Relaxed crystal structures

Sr2TiGeO6 (Fm-3m), relaxed in HSE06:
{"group": "Fm-3m", "cell": {"a": 7.685}, "sites": [["Sr", "8c", 0.25, 0.25, 0.25], ["Ti", "4a", 0, 0, 0], ["Ge", "4b", 0.5, 0.5, 0.5], ["O", "24e", 0.2534, 0, 0]]}

SrAgGeTaO6 (P4/nmm), relaxed in HSE06:
{"group": "P4/nmm", "origin": 2, "cell": {"a": 5.459, "c": 7.756}, "sites": [["Ag", "2a", 0.75, 0.25, 0], ["Sr", "2b", 0.75, 0.25, 0.5], ["Ta", "2c", 0.25, 0.25, 0.237], ["Ge", "2c", 0.25, 0.25, 0.7483], ["O", "2c", 0.25, 0.25, 0.9902], ["O", "2c", 0.25, 0.25, 0.5025], ["O", "8j", 0.5051, 0.5051, 0.2583]]}

Sr3TiGe2O9 (P-3m1), relaxed in HSE06:
{"group": "P-3m1", "cell": {"a": 5.413, "c": 6.63}, "sites": [["Sr", "1a", 0, 0, 0], ["Sr", "2d", "1/3", "2/3", 0.6703], ["Ti", "1b", 0, 0, 0.5], ["Ge", "2d", "1/3", "2/3", 0.1658], ["O", "3e", 0.5, 0, 0], ["O", "6i", 0.1692, 0.8308, 0.3301]]}

SrCaTiGeO6 (I-4), relaxed in HSE06:
{"group": "I-4", "cell": {"a": 5.365, "c": 7.678}, "sites": [["Ti", "2a", 0, 0, 0], ["Ge", "2b", 0, 0, 0.5], ["Sr", "2c", 0, 0.5, 0.25], ["Ca", "2d", 0, 0.5, 0.75], ["O", "4e", 0, 0, 0.2533], ["O", "8g", 0.2887, 0.2188, 0.0072]]}

Ba2HfGeO6 (Fm-3m), relaxed in HSE06:
{"group": "Fm-3m", "cell": {"a": 8.047}, "sites": [["Ba", "8c", 0.25, 0.25, 0.25], ["Hf", "4a", 0, 0, 0], ["Ge", "4b", 0.5, 0.5, 0.5], ["O", "24e", 0.2599, 0, 0]]}

BaSr3Ti2Ge2O12 (Pn-3m), relaxed in HSE06:
{"group": "Pn-3m", "origin": 2, "cell": {"a": 7.733}, "sites": [["Ba", "2a", 0.25, 0.25, 0.25], ["Sr", "6d", 0.25, 0.75, 0.75], ["Ti", "4b", 0, 0, 0], ["Ge", "4c", 0.5, 0.5, 0.5], ["O", "24k", 0.9978, 0.9978, 0.2534]]}
